Relaxed surfaces of Cu6PdO8 (Immm)

Miller indices refer to the conventional cell with roughly a = 5.6 Å, b = 5.8 Å, c = 10.3 Å. A slab's termination, or an adsorbate's site, needn't be the most stable one. Unless it was free, the lattice is the bulk crystal's, which may come from another functional.

A (011) slab (18 Cu, 24 O and 3 Pd atoms, net moment 0.1 μB), relaxed in r2SCAN with the first 15 atoms held:
45
Lattice="5.6077 0 0 2.8038 5.9334 0 0 0 28.3298" pbc="T T F"
O 2.804 2.427 12.249
O 5.608 2.524 12.252
Cu 1.402 1.407 12.888
Cu 4.206 1.407 12.888
Cu 5.608 4.374 12.888
O 2.804 0.289 13.524
O 5.608 0.387 13.527
O 5.608 3.981 14.804
O 2.804 3.934 14.889
Cu 1.402 2.865 15.442
Cu 4.206 2.865 15.442
Pd 2.804 5.831 15.442
Cu 5.608 5.831 15.442
O 5.608 1.795 15.996
O 2.804 1.749 16.081
O 5.608 5.337 7.2
O 2.804 5.52 7.309
Cu 4.209 4.373 7.785
Cu 7.007 4.373 7.785
Cu 5.608 1.326 7.899
O 5.608 3.2 8.31
O 2.804 3.312 8.359
O 2.804 0.999 9.81
O 5.608 1.07 9.817
Pd 2.804 2.897 10.317
Cu 5.608 2.917 10.335
Cu 4.208 5.865 10.371
Cu 7.007 5.865 10.371
O 2.804 4.785 10.887
O 5.608 4.736 10.961
O 2.804 5.365 17.359
O 5.608 5.449 17.376
Cu 2.804 1.336 18.012
Cu 4.202 4.318 17.972
Cu 7.014 4.318 17.972
O 2.804 3.173 18.531
O 5.608 3.276 18.614
O 2.804 1.003 20.017
O 5.608 0.922 20.15
Cu 2.804 2.847 20.484
Pd 5.608 2.84 20.528
Cu 4.206 5.759 20.612
Cu 7.009 5.759 20.612
O 2.804 4.585 21.067
O 5.608 4.685 21.153

A (010) slab (24 Cu, 32 O and 4 Pd atoms, net moment 0.1 μB), relaxed in r2SCAN:
60
Lattice="5.6077 0 0 0 10.3063 0 0 0 26.1434" pbc="T T F"
O 2.804 8.797 7.141
O 0 8.872 7.25
Cu 1.385 7.622 7.306
Cu 4.223 7.622 7.306
O 2.804 6.401 7.413
O 0 6.485 7.392
Pd 2.804 10.205 8.477
Cu 0 10.181 8.577
Cu 2.804 5.319 8.878
O 2.804 1.657 9.268
O 0 1.301 9.838
Cu 1.396 2.641 9.963
Cu 4.212 2.641 9.963
O 2.804 8.987 10.007
O 0 9.009 10.14
O 2.804 3.938 10.159
Cu 1.398 7.766 10.268
Cu 4.209 7.766 10.268
O 0 3.765 10.412
O 2.804 6.52 10.395
O 0 6.559 10.476
Cu 0 0.033 11.477
Cu 2.804 5.153 11.749
Pd 0 5.155 11.857
O 2.804 1.351 12.817
O 0 1.285 12.896
O 2.804 8.895 12.919
Cu 1.408 2.56 13.004
Cu 4.2 2.56 13.004
O 0 9.002 12.98
Cu 1.396 7.713 13.139
Cu 4.212 7.713 13.139
O 0 3.741 13.224
O 2.804 3.849 13.163
O 2.804 6.438 13.247
O 0 6.504 13.326
Pd 2.804 0.001 14.286
Cu 0 0 14.395
Cu 2.804 5.186 14.667
O 0 1.367 15.748
O 2.804 1.406 15.667
O 2.804 8.919 15.732
Cu 1.406 2.613 15.876
Cu 4.202 2.613 15.876
O 2.804 3.856 16.003
O 0 9.091 15.984
O 0 3.833 16.136
Cu 1.408 7.794 16.181
Cu 4.2 7.794 16.181
O 2.804 6.454 16.305
O 0 6.81 16.875
Cu 0 0.166 17.266
Cu 2.804 5.028 17.567
Pd 0 5.051 17.666
O 0 1.248 18.731
O 2.804 1.332 18.751
Cu 1.419 2.469 18.838
Cu 4.189 2.469 18.838
O 2.804 3.719 18.894
O 0 3.644 19.002

A (100) slab (24 Cu, 32 O and 4 Pd atoms, net moment 0.1 μB), relaxed in r2SCAN:
60
Lattice="5.8822 0 0 0 10.3063 0 0 0 25.4954" pbc="T T F"
Cu 2.849 2.482 7.974
Cu 2.849 7.824 7.974
O 1.504 3.732 8.493
O 4.193 3.731 8.499
O 1.504 6.574 8.493
O 4.193 6.575 8.499
Cu 5.787 0 8.571
O 1.414 1.256 8.604
O 4.279 1.256 8.609
O 1.414 9.05 8.604
O 4.279 9.05 8.609
Pd 2.849 5.153 8.665
Cu 2.846 0 8.897
Cu 1.284 2.589 9.928
Cu 4.406 2.588 9.935
Cu 1.284 7.717 9.928
Cu 4.406 7.719 9.935
O 1.303 1.385 11.341
O 4.383 1.385 11.346
O 1.356 3.86 11.335
O 4.331 3.86 11.34
Cu 2.844 5.153 11.301
O 1.356 6.447 11.335
O 4.331 6.447 11.34
O 1.303 8.921 11.341
O 4.383 8.922 11.346
Pd 5.784 0 11.369
Cu 5.785 5.153 11.356
Cu 1.373 2.577 12.745
Cu 1.373 7.73 12.745
Cu 4.314 2.576 12.75
Cu 4.314 7.73 12.75
Cu 2.844 0 14.139
O 1.442 3.769 14.149
Pd 2.843 5.153 14.126
O 1.442 6.538 14.149
Cu 5.785 0 14.195
O 1.39 1.294 14.155
O 4.297 1.293 14.16
O 4.244 3.768 14.155
O 4.244 6.539 14.155
O 1.39 9.013 14.155
O 4.297 9.013 14.16
Cu 1.465 2.565 15.561
Cu 4.225 2.564 15.567
Cu 1.465 7.741 15.561
Cu 4.225 7.742 15.567
Cu 5.787 5.153 16.599
Pd 5.79 0 16.831
O 1.338 3.897 16.887
O 4.355 3.897 16.891
Cu 2.846 5.153 16.925
O 1.338 6.409 16.887
O 4.355 6.41 16.891
O 1.252 1.422 16.996
O 4.445 1.421 17.003
O 1.252 8.885 16.996
O 4.445 8.885 17.003
Cu 5.79 2.671 17.522
Cu 5.79 7.635 17.522
